Relaxed structures from a DFT study of CCHCHCHC adsorbed on Al/Ni-terminated NiAl(110)

They can include metastable forms and reference structures, such as a clean host or a free molecule. Learned potentials proposed many of the starting structures, and made any amorphous part.

A slab (Al32C5H3Ni32), relaxed in rev-vdW-DF2 with the first 32 atoms held:
72
Lattice="9.9787 0 0 -3.3262 9.408 0 0 0 22.5" pbc="T T F"
Ni 0 0 6
Al 2.495 0 6
Ni 4.989 0 6
Al 7.484 0 6
Al -0.832 2.352 6
Ni 1.663 2.352 6
Al 4.158 2.352 6
Ni 6.652 2.352 6
Ni -1.663 4.704 6
Al 0.832 4.704 6
Ni 3.326 4.704 6
Al 5.821 4.704 6
Al -2.495 7.056 6
Ni 0 7.056 6
Al 2.495 7.056 6
Ni 4.989 7.056 6
Al 0.832 1.176 8.037
Ni 3.326 1.176 8.037
Al 5.821 1.176 8.037
Ni 8.316 1.176 8.037
Ni 0 3.528 8.037
Al 2.495 3.528 8.037
Ni 4.989 3.528 8.037
Al 7.484 3.528 8.037
Al -0.832 5.88 8.037
Ni 1.663 5.88 8.037
Al 4.158 5.88 8.037
Ni 6.653 5.88 8.037
Ni -1.663 8.232 8.037
Al 0.832 8.232 8.037
Ni 3.326 8.232 8.037
Al 5.821 8.232 8.037
Ni 4.988 0.003 10.049
Al 4.144 2.36 10.034
Ni 6.629 2.356 10.038
Ni 4.991 7.034 10.046
Al -2.488 7.055 10.034
Al 2.512 7.08 10.008
Ni 6.65 9.399 10.033
Al 2.482 0.011 10.056
Al 9.134 2.346 10.057
Ni 1.659 2.382 10.061
Ni -1.655 4.713 10.062
Al 0.82 4.705 10.076
Ni 3.309 4.72 10.069
Al 5.822 4.699 10.059
Ni 0.012 7.033 10.073
Al 4.149 9.4 10.067
Ni 8.284 1.167 11.985
Ni 3.287 1.251 11.983
Ni 4.929 3.515 11.974
Ni 6.7 5.905 11.975
Ni -1.697 8.207 11.979
Ni -0.111 3.419 12.103
Ni 1.718 6.149 12.077
Ni 3.25 8.241 12.081
Al 0.731 8.36 12.15
Al 0.805 1.145 12.169
Al 5.794 1.197 12.177
Al 7.422 3.52 12.169
Al 2.429 3.577 12.173
Al -0.799 5.856 12.213
Al 4.265 5.854 12.185
Al 5.8 8.242 12.152
C 0.864 4.787 13.152
C 2.849 6.877 13.37
C 1.099 4.754 14.555
C 2.794 6.575 14.722
H 0.567 3.988 15.136
C 1.963 5.577 15.281
H 3.448 7.123 15.413
H 2.031 5.413 16.359
